Relaxed surfaces of Cs3As10Ga13 (R-3)

Miller indices refer to the conventional cell with roughly a = 15.3 Å, c = 18.7 Å. A slab's termination, or an adsorbate's site, needn't be the most stable one. Unless it was free, the lattice is the bulk crystal's, which may come from another functional.

A (11-20) slab (40 As, 12 Cs and 52 Ga atoms), relaxed in r2SCAN+rVV10:
104
Lattice="10.7947 0 0 0.1 15.301 0 0 0 31.6155" pbc="T T F"
Cs 8.062 11.186 8.045
As 8.009 3.779 8.259
As 5.473 13.696 8.817
Cs 5.269 6.009 9.021
As 2.023 7.679 9.065
As 8.641 7.672 9.062
Ga 10.738 8.823 9.439
As 4.143 2.394 9.52
Ga 3.755 0.008 9.637
Ga 6.639 2.381 9.612
Cs 0.131 1.97 9.713
Ga 9.236 5.326 9.674
Ga 7.123 15.221 9.677
Ga 0.888 5.77 9.972
As 5.41 9.575 10.025
As 10.783 13.388 9.951
Ga 5.454 11.979 10.648
Ga 10.824 10.964 10.695
Ga 3.333 8.553 11.009
Ga 2.098 14.254 11.014
Ga 7.445 8.546 11.065
As 8.878 14.309 11.214
Ga 3.448 2.775 11.87
Ga 7.501 2.846 12.026
As 2.008 4.801 11.972
Ga 3.404 12.399 12.029
Ga 7.44 12.424 12.048
As 8.845 4.868 12.103
As 2.011 10.413 12.051
As 8.827 10.436 12.076
As 2.077 0.878 12.829
Ga 8.767 0.919 12.832
Ga 3.33 6.743 12.822
Ga 7.536 6.79 12.891
Ga 5.4 3.272 13.285
Ga 0.068 4.444 13.436
Cs 5.417 9.543 13.833
As 0.068 1.901 13.855
As 5.422 5.747 13.937
Cs 0.109 13.324 13.896
Ga 1.311 9.916 14.337
Ga 4.241 12.961 14.266
Ga 9.565 9.951 14.353
As 6.793 12.978 14.382
Ga 7.448 0.041 14.765
As 2.056 7.607 14.805
Ga 3.557 15.293 14.758
As 8.822 7.633 14.871
As 5.437 1.479 15.202
Ga 10.821 6.228 15.232
Cs 2.724 3.781 15.781
Cs 8.12 3.87 15.834
As 2.81 11.454 15.783
As 8.134 11.497 15.832
Ga 0.024 1.422 16.383
As 5.407 6.172 16.414
As 2.023 0.018 16.745
As 8.788 0.043 16.811
Ga 3.396 7.609 16.851
Ga 7.387 7.659 16.858
As 4.151 9.973 17.234
Ga 6.703 9.991 17.349
Ga 1.38 13 17.263
Ga 9.634 13.035 17.278
As 5.422 1.903 17.678
Cs 10.836 9.627 17.719
As 10.777 5.75 17.761
Cs 5.527 13.409 17.782
Ga 10.777 3.206 18.179
Ga 5.445 4.378 18.33
Ga 3.309 0.86 18.725
Ga 7.515 0.908 18.793
Ga 2.078 6.732 18.783
As 8.767 6.772 18.786
As 2 2.782 19.512
As 2.118 12.515 19.539
As 8.836 2.85 19.643
Ga 3.344 4.805 19.59
Ga 3.504 10.527 19.568
Ga 7.541 10.553 19.587
As 8.934 12.538 19.564
Ga 7.397 4.875 19.746
As 2.067 8.643 20.401
Ga 8.847 8.698 20.602
Ga 3.499 14.405 20.551
Ga 7.612 14.398 20.606
Ga 0.121 11.988 20.921
Ga 5.491 10.972 20.967
Ga 9.957 1.88 21.644
As 5.535 13.376 21.59
As 0.162 9.563 21.665
Ga 1.609 2.324 21.941
Cs 10.714 5.68 21.903
Ga 3.822 7.73 21.938
Ga 4.206 5.269 22.004
Ga 7.09 7.642 21.979
As 6.702 5.256 22.095
Ga 0.206 14.128 22.177
Cs 5.575 1.641 22.594
As 2.304 15.28 22.554
As 8.922 15.273 22.551
As 5.472 9.256 22.798
As 2.836 3.872 23.357
Cs 2.882 11.766 23.57

A (01-12) slab (40 As, 12 Cs and 52 Ga atoms), relaxed in r2SCAN+rVV10:
104
Lattice="10.7947 0 0 0 15.2305 0 0 0 31.7103" pbc="T T F"
As 7.911 3.9 8.064
Cs 2.654 11.367 8.329
Cs 5.229 6.33 8.361
As 8.587 7.682 9.038
As 1.962 7.736 9.08
Ga 5.716 13.827 9.129
As 3.972 2.67 9.412
Ga 10.63 8.876 9.422
Ga 6.43 2.875 9.528
Ga 9.182 5.333 9.574
Cs 0.018 2.016 9.753
Ga 0.824 5.765 9.9
As 10.79 13.464 10.022
Ga 4.043 0.322 10.082
As 5.334 9.555 10.055
Ga 6.729 0.53 10.526
Ga 10.671 11.011 10.714
As 5.366 11.895 10.763
Ga 7.409 8.48 11.046
Ga 3.236 8.542 11.085
Ga 8.697 14.233 11.179
As 2.081 14.321 11.191
Ga 3.329 2.843 11.834
As 8.707 4.74 11.992
As 1.885 4.852 11.987
As 1.906 10.459 12.048
Ga 7.269 2.771 12.063
As 8.701 10.381 12.077
Ga 7.363 12.388 12.147
Ga 3.382 12.388 12.16
Ga 3.222 6.727 12.845
Ga 7.418 6.68 12.819
Ga 2.15 0.943 12.951
As 8.689 0.908 12.973
As 5.272 3.255 13.433
Ga 10.709 4.4 13.425
As 10.765 1.904 13.932
As 5.317 5.676 13.922
Cs 5.347 9.523 13.854
Cs 10.769 13.345 13.991
Ga 9.452 9.907 14.344
Ga 1.182 9.92 14.352
Ga 4.043 13.017 14.434
As 6.628 12.927 14.454
As 1.916 7.614 14.821
As 8.727 7.582 14.774
Ga 3.303 0.044 14.934
Ga 7.307 0.078 14.908
Ga 10.717 6.2 15.209
Ga 5.268 1.423 15.259
Cs 8.033 3.805 15.842
Cs 2.612 3.811 15.869
As 2.639 11.416 15.852
As 8.006 11.429 15.858
Ga 10.722 1.415 16.502
Ga 5.377 6.192 16.451
Ga 3.338 7.537 16.802
Ga 7.342 7.571 16.777
As 1.918 0.033 16.936
As 8.729 0.001 16.889
Ga 6.602 9.829 17.277
As 4.017 9.919 17.256
Ga 1.192 12.939 17.366
Ga 9.462 12.926 17.358
Cs 10.67 9.501 17.72
As 5.327 1.939 17.788
As 10.674 5.712 17.778
Cs 5.297 13.323 17.856
Ga 10.73 3.215 18.285
As 5.373 4.361 18.278
As 1.956 6.707 18.738
Ga 8.494 6.672 18.759
Ga 3.227 0.935 18.891
Ga 7.422 0.888 18.866
Ga 3.375 4.844 19.648
Ga 3.281 10.458 19.564
Ga 7.262 10.458 19.551
As 1.943 12.465 19.634
As 8.759 2.763 19.723
As 1.937 2.875 19.719
As 8.738 12.387 19.662
Ga 7.316 4.773 19.876
As 8.564 8.525 20.52
Ga 1.948 8.613 20.531
Ga 7.409 14.304 20.626
Ga 3.235 14.366 20.664
As 5.278 10.951 20.948
Ga 10.768 11.835 20.997
Ga 3.915 7.085 21.184
Ga 6.602 7.293 21.628
As 10.649 9.382 21.689
As 5.311 13.291 21.656
Ga 9.82 1.85 21.81
Cs 10.626 5.599 21.957
Ga 1.463 2.282 22.136
Ga 4.214 4.74 22.182
As 6.673 4.945 22.298
Ga 0.015 13.97 22.289
Ga 4.929 9.018 22.582
As 8.683 15.11 22.63
As 2.057 15.164 22.672
Cs 5.416 1.285 23.349
Cs 7.991 11.479 23.382
As 2.733 3.716 23.646

A (02-21) slab (40 As, 12 Cs and 52 Ga atoms), relaxed in r2SCAN+rVV10 with the first 42 atoms held:
104
Lattice="15.2305 0 0 -7.6153 13.2717 0 0 0 28.7172" pbc="T T F"
Ga 9.026 2.616 12.116
Ga 5.294 4.134 12.119
Ga 8.501 6.609 12.109
Ga -0.858 5.64 12.693
Ga 2.838 7.246 12.685
Ga -2.751 7.195 12.828
As 3.261 9.707 12.755
Ga -2.228 11.296 12.791
Ga 0 12.236 12.808
As 3.805 0.016 13.199
Cs 11.422 0.032 13.22
As -1.887 3.331 13.19
Cs 1.873 3.309 13.186
Cs -5.681 9.945 13.188
As 5.692 9.968 13.186
As 7.615 1.254 13.612
Ga 5.297 2.095 13.599
Ga 10.822 3.625 13.566
As 4.783 6.073 13.594
As 10.429 6.083 13.562
Ga 6.708 7.617 13.564
Ga 1.37 10.804 14.194
As 0.948 6.688 14.271
As -2.313 9.163 14.305
Ga 15.143 0.003 14.413
Ga 0.088 8.899 15.056
As -0.948 2.214 15.198
As -5.302 13.01 15.164
Ga 6.246 11.37 15.275
Ga 8.523 1.285 15.905
As 4.802 2.819 15.906
As 10.448 2.83 15.875
Ga 4.408 5.277 15.903
Ga 9.934 6.807 15.869
As 7.615 7.648 15.857
Cs 3.808 8.87 16.248
Cs -1.873 5.593 16.282
As 1.887 5.571 16.279
As -3.805 8.886 16.269
Cs -1.934 12.229 16.281
As 1.923 12.205 16.283
Ga 2.751 1.707 16.64
Ga 8.343 3.474 8.833
As 2.558 8.455 8.89
As -0.866 11.185 8.941
Ga 0.317 9.156 9.126
As -0.071 3.152 9.402
Cs 5.902 7.449 9.488
As 4.83 11.677 9.46
As -4.81 11.754 9.451
Cs 5.643 1.179 9.734
Ga -1.223 7.266 9.738
Cs 11.522 4.562 9.83
Ga 11.875 0.683 10.046
As 9.472 1.219 10.018
Ga 2.226 2.63 10.037
As 3.868 4.428 10.017
As 9.507 7.822 10.071
Ga 8.715 10.188 10.067
Ga 2.353 6.449 10.374
Ga 2.909 10.465 10.373
Ga -2.827 10.658 10.427
Ga 0.165 5.288 10.451
Ga 0.93 12.071 10.461
As -3.364 8.205 10.591
Ga 2.298 0.257 11.08
Ga 13.872 1.898 11.082
Ga 6.591 11.183 11.067
As 7.625 4.438 11.191
As -0.009 0.022 11.967
Ga 12.404 1.676 16.729
Ga 0.887 3.257 16.689
Ga 7.666 9.954 16.686
Ga -5.305 10.902 16.677
As 4.329 12.491 16.751
Ga 6.767 2.368 17.377
Ga 9.858 4.784 17.417
Ga 6.216 6.268 17.385
As -0.02 8.828 17.516
As 7.587 4.48 18.419
Ga 1.314 6.913 18.437
Ga -2.334 8.646 18.408
Ga 0.92 10.998 18.374
Ga -0.146 3.184 18.872
Ga -4.67 11.811 18.889
As 3.317 0.935 18.977
Ga 6.316 10.318 18.997
Ga 12.509 2.48 19.094
Ga 4.455 11.868 19.243
As 5.718 1.081 19.33
As 5.682 7.936 19.301
Ga -2.207 6.249 19.444
Ga 3.251 8.324 19.407
Ga -1.173 11.993 19.383
As 11.254 4.567 19.524
As 8.206 11.664 19.694
Ga 14.743 0.699 19.782
Cs 4.019 4.402 19.8
Cs 9.309 7.781 19.798
As 0.024 5.418 19.947
As -2.932 10.458 19.988
As 2.573 10.55 20.07
Cs 9.082 1.603 20.337
As 12.493 0.565 20.67

A (02-21) slab (40 As, 12 Cs and 52 Ga atoms), relaxed in r2SCAN+rVV10 with the first 42 atoms held:
104
Lattice="15.2305 0 0 -7.6153 13.2717 0 0 0 28.7172" pbc="T T F"
Ga 9.026 2.616 12.116
Ga 5.294 4.134 12.119
Ga 8.501 6.609 12.109
Ga -0.858 5.64 12.693
Ga 2.838 7.246 12.685
Ga -2.751 7.195 12.828
As 3.261 9.707 12.755
Ga -2.228 11.296 12.791
Ga 0 12.236 12.808
As 3.805 0.016 13.199
Cs 11.422 0.032 13.22
As -1.887 3.331 13.19
Cs 1.873 3.309 13.186
Cs -5.681 9.945 13.188
As 5.692 9.968 13.186
As 7.615 1.254 13.612
Ga 5.297 2.095 13.599
Ga 10.822 3.625 13.566
As 4.783 6.073 13.594
As 10.429 6.083 13.562
Ga 6.708 7.617 13.564
Ga 1.37 10.804 14.194
As 0.948 6.688 14.271
As -2.313 9.163 14.305
Ga 15.143 0.003 14.413
Ga 0.088 8.899 15.056
As -0.948 2.214 15.198
As -5.302 13.01 15.164
Ga 6.246 11.37 15.275
Ga 8.523 1.285 15.905
As 4.802 2.819 15.906
As 10.448 2.83 15.875
Ga 4.408 5.277 15.903
Ga 9.934 6.807 15.869
As 7.615 7.648 15.857
Cs 3.808 8.87 16.248
Cs -1.873 5.593 16.282
As 1.887 5.571 16.279
As -3.805 8.886 16.269
Cs -1.934 12.229 16.281
As 1.923 12.205 16.283
Ga 2.751 1.707 16.64
Ga 8.333 3.464 8.834
As 2.521 8.45 8.898
As -0.871 11.18 8.939
Ga 0.284 9.138 9.239
As -0.071 3.125 9.387
Cs 5.879 7.457 9.496
As 4.824 11.67 9.462
As -4.82 11.75 9.454
Cs 5.642 1.17 9.74
Cs 11.521 4.563 9.785
Ga -1.227 7.239 9.85
Ga 11.872 0.677 10.047
As 9.471 1.218 10.024
Ga 2.222 2.613 10.038
As 3.86 4.419 10.021
As 9.498 7.813 10.071
Ga 8.707 10.18 10.068
Ga 0.163 5.258 10.441
Ga 2.345 6.442 10.381
Ga 2.896 10.466 10.376
Ga -2.831 10.665 10.423
Ga 0.913 12.072 10.465
As -3.377 8.22 10.596
Ga 2.297 0.252 11.083
Ga 13.871 1.891 11.081
Ga 6.588 11.179 11.067
As 7.624 4.438 11.193
As 15.219 0.017 11.969
Ga 12.403 1.674 16.725
Ga 0.884 3.259 16.69
Ga 7.662 9.947 16.696
Ga -5.307 10.9 16.682
As 4.329 12.489 16.754
Ga 6.768 2.37 17.376
Ga 9.859 4.783 17.419
Ga 6.216 6.27 17.387
As -0.024 8.828 17.518
As 7.589 4.48 18.421
Ga 1.313 6.913 18.436
Ga -2.337 8.646 18.411
Ga 0.924 10.994 18.375
Ga -0.141 3.185 18.88
Ga -4.68 11.813 18.897
As 3.316 0.936 18.976
Ga 6.323 10.32 18.997
Ga 12.508 2.475 19.088
Ga 4.456 11.874 19.246
As 5.716 1.079 19.324
As 5.681 7.94 19.304
Ga -2.203 6.252 19.445
Ga 3.251 8.324 19.409
Ga -1.177 11.989 19.387
As 11.263 4.565 19.524
As 8.198 11.687 19.712
Ga 14.753 0.721 19.81
Cs 4.019 4.406 19.798
Cs 9.309 7.782 19.797
As 0.028 5.422 19.952
As -2.939 10.458 19.992
As 2.576 10.552 20.074
Cs 9.08 1.61 20.344
As 12.489 0.569 20.671

A (10-10) slab (60 As, 18 Cs and 78 Ga atoms), relaxed in r2SCAN+rVV10 with the first 52 atoms held:
156
Lattice="15.2305 0 0 0 18.7833 0 0 0 29.0772" pbc="T T F"
Ga 9.843 5.815 12.587
Ga 5.297 15.121 12.591
Cs 3.808 7.851 12.846
Ga 7.615 6.707 12.882
As 11.425 7.829 12.861
As 7.615 9.134 12.882
As 7.615 15.911 12.882
As 3.805 17.215 12.903
Cs 11.422 17.194 12.917
Ga 7.615 18.338 12.882
Ga 5.387 0.446 13.177
Ga 9.934 9.923 13.172
As 10.876 1.957 13.67
Ga 4.408 11.356 13.711
Cs 1.934 1.59 13.999
As 13.307 1.568 13.989
As 15.211 7.413 14.019
Cs 13.358 10.932 13.964
As 1.887 10.954 13.968
Ga 0.886 5.095 14.087
As 14.282 14.479 14.06
Ga 15.143 16.825 14.052
Ga 10.453 4.303 14.419
As 4.802 13.674 14.528
As 10.448 13.674 14.495
Ga 4.865 4.303 14.571
Ga 8.985 0.446 14.664
Ga 6.204 9.923 14.745
As 2.313 16.826 14.848
Ga 12.909 7.427 14.916
Ga 6.757 5.815 14.959
Ga 8.523 15.121 15.035
Ga 14.323 3.662 15.125
Ga 9.937 11.356 15.245
Ga 0.858 12.968 15.201
As 5.302 1.957 15.312
Ga 1.411 8.86 15.416
Ga 13.861 18.337 15.496
As 2.814 5.109 15.632
Ga 2.751 14.48 15.589
As 12.398 5.109 15.665
Ga 12.392 14.48 15.741
Ga 7.703 1.958 16.108
As 8.563 4.304 16.1
As 7.634 11.37 16.142
Ga 6.73 13.688 16.074
As 5.729 7.829 16.192
Cs 9.488 7.851 16.196
Cs 5.681 17.194 16.161
As 9.539 17.215 16.171
Ga 3.207 7.427 16.45
As 11.969 16.826 16.49
Cs 11.192 14.075 8.248
As 15.046 15.67 8.19
As 0.094 3.303 8.263
Cs 3.918 4.295 8.311
Ga 2.393 12.225 8.419
As 11.238 4.833 8.522
Ga 0.275 13.347 8.521
As 3.737 14.2 8.599
Ga 12.988 3.126 8.703
Ga 0.074 5.631 8.816
Ga 12.992 6.577 8.88
As 3.283 8.132 9.081
Ga 2.081 15.909 9.124
Cs 5.808 17.225 9.128
As 7.595 13.787 9.431
As 5.669 7.772 9.509
Cs 9.304 7.865 9.523
As 9.463 17.241 9.518
As 6.717 1.865 9.607
Ga 11.806 17.582 9.671
As 2.885 1.144 9.88
Ga 2.884 10.397 9.986
As 12.425 1.192 10.093
Ga 7.478 4.042 10.109
Ga 8.063 11.567 10.143
Ga 1.579 6.784 10.312
Ga 13.848 16.196 10.277
Ga 12.581 10.619 10.413
Ga 14.473 12.218 10.492
Ga 5.324 13.754 10.481
Ga 0.97 2.545 10.55
As 9.956 4.312 10.562
Ga 8.475 0.484 10.772
Ga 6.469 9.775 10.778
As 12.912 8.209 10.885
Ga 9.011 15.177 10.949
Ga 2.298 17.763 10.865
Ga 6.152 5.886 11.08
Ga 10.379 1.936 11.208
As 10.398 11.369 11.18
Ga 4.797 1.9 11.273
As 4.718 11.405 11.276
Ga 14.351 1.198 11.649
Ga 0.092 8.197 11.684
As 0.952 10.579 11.657
As 15.214 17.65 11.747
As 1.934 4.687 11.756
As 13.336 14.114 11.78
Cs 13.254 4.68 11.979
Ga 10.783 13.713 12.017
Cs 1.972 14.123 12.04
As 4.361 4.276 12.08
Ga 12.91 8.88 16.988
Ga 2.19 18.278 17.036
Cs 11.581 1.629 17.119
Cs 3.57 11.065 17.127
As 3.765 1.527 17.217
Ga 15.189 0.421 17.329
As 15.15 2.854 17.312
As 0.008 9.689 17.252
As 11.46 10.982 17.288
Ga 15.198 12.125 17.29
Ga 2.236 3.571 17.469
Ga 13.012 13.094 17.67
As 3.194 14.504 18.108
Ga 12.079 5.1 18.164
Cs 5.647 4.596 18.354
As 9.514 4.752 18.37
As 6.785 8.178 18.442
Ga 7.751 10.525 18.436
As 5.636 14.139 18.41
As 7.608 1.234 18.459
Ga 8.663 17.716 18.543
Cs 9.521 14.075 18.612
As 2.841 7.423 18.9
As 12.415 7.439 18.942
Ga 5.29 0.718 19.028
Ga 2.695 16.826 18.966
Ga 12.382 16.752 19.029
Ga 1.411 12.976 19.146
As 10.049 10.493 19.249
Ga 13.751 3.614 19.317
Ga 6.572 16.424 19.312
Ga 1.879 5.137 19.368
Ga 1.078 9.08 19.402
Ga 14.274 18.277 19.432
Ga 5.983 11.907 19.479
Ga 9.337 2.619 19.629
Ga 4.753 8.684 19.633
Ga 10.137 8.055 19.733
As 12.776 14.409 19.768
Ga 14.659 7.32 20.018
Ga 15.168 14.781 19.984
Ga 8.168 6.405 20.172
As 10.354 17.502 20.262
As 4.7 17.569 20.297
Ga 11.105 0.988 20.438
As 0.814 16.912 20.586
As 13.389 1.545 20.679
Cs 13.417 11.031 20.738
As 1.937 11.062 20.67
As 15.189 5.091 20.77
As 4.352 10.703 20.858
Cs 1.72 1.531 21.014

A (10-11) slab (20 As, 6 Cs and 26 Ga atoms), relaxed in r2SCAN+rVV10 with the first 20 atoms held:
52
Lattice="10.7947 0 0 -0.05 10.7945 0 0 0 25.9493" pbc="T T F"
As 5.393 0 10.935
Cs -0.009 5.381 10.934
Ga 0.01 1.271 11.477
Ga 10.744 9.546 11.503
Ga 7.422 3.357 11.563
Ga 7.28 7.379 11.562
Ga 3.399 3.357 11.686
Ga 3.291 7.345 11.651
Ga 5.453 2.174 12.317
As 5.309 8.724 12.303
Ga 8.596 4.121 13.534
Cs 2.688 0.053 13.647
As 10.769 2.739 13.609
As 2.045 4.108 13.647
As 8.649 6.737 13.589
As 10.72 8.105 13.627
Cs 8.006 10.791 13.589
Ga 2.098 6.724 13.702
As 5.386 2.12 14.932
Ga 5.242 8.671 14.919
Cs 5.391 2.763 7.987
As 7.946 5.426 8.057
Cs 5.339 8.079 8.116
As 2.741 5.427 8.158
Ga 9.481 3.571 8.447
Ga 1.201 3.534 8.48
Ga 1.176 7.302 8.531
Ga 9.463 7.263 8.505
Ga 3.404 0.026 9.14
Ga 7.396 0.005 9.122
As 8.808 1.942 10.115
As 2.006 2.005 10.168
As 1.993 8.858 10.186
As 8.722 8.859 10.188
Ga 6.708 5.342 10.307
As 4.071 5.377 10.271
Ga 7.423 3.496 15.646
Ga 7.307 7.468 15.601
Ga 3.354 3.373 15.651
Ga 3.178 7.549 15.733
Ga 10.769 1.35 15.824
Ga 10.695 9.57 15.843
As 5.379 0.058 16.215
Ga 4.554 5.493 16.332
As 6.803 5.475 16.987
Cs 10.636 5.478 16.963
Ga 7.749 0.049 17.084
Ga 3.047 0.082 17.141
As 8.761 8.738 17.134
As 8.815 2.143 17.159
As 1.921 2.177 17.184
As 1.83 8.803 17.276

A (02-21) slab (40 As, 12 Cs and 52 Ga atoms), relaxed in r2SCAN+rVV10:
104
Lattice="15.2305 0 0 -7.6153 13.2717 0 0 0 28.182" pbc="T T F"
Cs -1.338 2.465 8.028
As 10.532 3.919 8.204
Ga -6.69 12.216 8.235
As 6.948 5.82 8.502
Cs 4.216 0.183 8.699
As -2.712 7.314 8.829
Ga 8.192 3.738 8.851
As 2.928 7.191 8.901
Cs 5.789 9.631 9.01
As 0.102 12.392 9
As 4.045 13.117 9.21
Ga -3.275 9.601 9.404
As -5.681 10.035 9.39
Ga 2.285 11.447 9.395
As 1.815 3.385 9.5
Ga 1.116 5.733 9.498
Ga 10.455 1.965 9.711
Ga 10.691 5.937 9.658
As 4.207 3.484 9.841
Ga 4.813 5.823 9.775
Ga 8.551 7.173 9.833
Ga 7.854 1.402 9.997
Ga -0.991 6.775 10.43
Ga 2.348 9.073 10.401
Ga -1.273 10.884 10.424
As -7.545 13.227 10.532
As 0.029 8.924 11.254
Ga 5.358 12.868 11.333
Ga 0.823 2.15 11.447
Ga -6.103 11.445 11.445
Ga 5.383 6.807 12.034
Ga 6.66 1.298 12.115
Ga 10.391 2.72 12.126
As 10.864 5.206 12.097
Ga 7.723 7.766 12.078
Ga 4.715 2.818 12.181
As -1.947 5.517 12.519
As 3.833 8.852 12.491
As -1.876 12.23 12.535
Cs -3.818 8.884 12.637
Cs 1.995 12.167 12.632
Cs 1.905 5.429 12.697
As 12.388 1.532 12.894
Ga -0.981 3.156 12.859
Ga 5.404 10.87 12.869
Ga -4.398 12.513 12.94
As 2.718 1.674 12.997
As 7.73 10.018 12.97
Ga 8.995 6.299 13.581
As 8.494 2.206 13.67
As 5.27 4.722 13.71
Ga -0.039 8.843 13.695
Ga 7.654 4.429 14.487
As 2.345 8.549 14.472
As -0.879 11.066 14.512
Ga -1.38 6.973 14.601
Ga 12.014 0.758 15.242
As -0.114 3.254 15.212
As 4.897 11.598 15.184
Ga 2.211 2.401 15.313
Ga 8.596 10.116 15.323
As -4.772 11.74 15.288
Cs 5.62 1.105 15.549
Cs 11.433 4.387 15.545
Cs 5.71 7.843 15.485
As 9.491 1.041 15.647
As 3.783 4.42 15.691
As 9.562 7.755 15.663
Ga 2.9 10.454 16.001
Ga -0.108 5.506 16.104
Ga 2.232 6.465 16.148
As -3.249 8.066 16.085
Ga -2.775 10.551 16.056
Ga 0.955 11.974 16.067
Ga 13.718 1.827 16.737
Ga 6.792 11.121 16.735
Ga 2.257 0.404 16.849
As 7.586 4.348 16.928
As 15.16 0.045 17.65
Ga 8.888 2.387 17.758
Ga 5.267 4.199 17.781
Ga 8.606 6.497 17.752
Ga -0.239 11.87 18.185
Ga -0.936 6.098 18.349
As 3.408 9.788 18.341
Ga 2.802 7.449 18.407
Ga -3.076 7.335 18.524
Ga -2.84 11.307 18.471
Ga 6.499 7.538 18.684
As 5.8 9.887 18.681
Ga 5.33 1.825 18.787
As 13.296 3.237 18.792
Ga 10.891 3.67 18.778
As 3.571 0.155 18.972
As 7.513 0.879 19.182
Cs 1.826 3.64 19.172
As 4.687 6.081 19.281
Ga -0.576 9.534 19.331
As 10.327 5.958 19.353
Cs 3.399 13.089 19.483
As 0.667 7.451 19.68
Ga 14.306 1.055 19.947
As -2.916 9.353 19.978
Cs 8.953 10.807 20.154

A (02-21) slab (40 As, 12 Cs and 52 Ga atoms), relaxed in r2SCAN+rVV10:
104
Lattice="15.2305 0 0 -7.6153 13.2717 0 0 0 28.182" pbc="T T F"
Cs -1.342 2.446 8.021
Cs 4.475 0.275 8.238
As 10.539 3.891 8.213
Ga -6.527 12.528 8.339
As 6.873 5.659 8.463
Ga 8.179 3.615 8.803
As 2.924 7.172 8.867
As -2.786 7.363 8.869
As 0.143 12.342 8.979
Cs 5.892 9.662 9.055
As 4.049 13.11 9.22
As -5.607 10.302 9.301
Ga -3.262 9.692 9.402
Ga 2.321 11.412 9.403
As 1.767 3.381 9.535
Ga 1.094 5.744 9.485
Ga 10.451 1.949 9.732
Ga 10.684 5.892 9.676
Ga 4.766 5.772 9.793
As 4.152 3.434 9.86
Ga 8.413 6.898 9.86
Ga 7.872 1.331 9.998
Ga -1.02 6.788 10.421
Ga 2.364 9.039 10.393
Ga -1.254 10.894 10.421
As 0.032 0.008 10.603
As 0.036 8.921 11.244
Ga -6.06 11.528 11.428
Ga 5.33 12.875 11.352
Ga 0.805 2.178 11.501
Ga 5.375 6.776 12.025
Ga 6.667 1.299 12.102
Ga 10.385 2.714 12.143
As 10.865 5.194 12.113
Ga 7.715 7.744 12.072
Ga 4.714 2.798 12.194
As -1.948 5.521 12.531
As 3.841 8.829 12.485
As -1.866 12.236 12.528
Cs -3.834 8.887 12.606
Cs 1.987 12.159 12.635
Cs 1.902 5.442 12.702
Ga 5.407 10.853 12.844
As 12.383 1.539 12.912
Ga -0.985 3.171 12.922
As 7.753 10.021 12.889
Ga -4.381 12.544 12.949
As 2.712 1.693 13.031
Ga 8.995 6.286 13.582
As 8.486 2.206 13.678
As 5.269 4.712 13.714
Ga -0.038 8.846 13.685
Ga 7.653 4.426 14.497
As 2.347 8.56 14.468
As -0.871 11.065 14.504
Ga -1.38 6.985 14.6
Ga 11.996 0.728 15.233
As 4.904 11.579 15.151
Ga 2.209 2.418 15.338
As -0.137 3.25 15.293
Ga 8.6 10.1 15.26
As -4.767 11.733 15.27
Cs 5.629 1.113 15.547
Cs 5.714 7.83 15.48
Cs 11.449 4.384 15.576
As 9.481 1.035 15.654
As 3.775 4.443 15.697
As 9.563 7.751 15.651
Ga 2.901 10.474 15.988
Ga -2.77 10.558 16.039
Ga -0.1 5.528 16.11
As -3.25 8.078 16.069
Ga 0.948 11.973 16.08
Ga 2.241 6.496 16.157
Ga 6.81 11.094 16.681
Ga 2.285 0.396 16.83
Ga 13.676 1.744 16.754
As 7.579 4.351 16.938
As 7.584 13.264 17.579
Ga 8.869 2.378 17.761
Ga 5.251 4.233 17.789
Ga 8.635 6.483 17.761
Ga -0.257 11.941 18.184
Ga -0.797 6.373 18.322
As 3.463 9.838 18.322
Ga 2.849 7.499 18.389
Ga -3.068 7.38 18.506
Ga -2.836 11.323 18.45
As 5.848 9.891 18.647
Ga 6.521 7.527 18.697
Ga 5.294 1.86 18.779
Ga 10.878 3.58 18.78
As 13.222 2.969 18.881
As 3.566 0.161 18.962
Cs 1.723 3.61 19.127
As 7.473 0.93 19.203
As 10.402 5.909 19.313
As 4.691 6.1 19.315
Ga -0.564 9.656 19.379
As 0.743 7.613 19.719
Ga 14.143 0.743 19.843
Cs 3.14 12.997 19.944
As -2.923 9.381 19.969
Cs 8.957 10.826 20.161
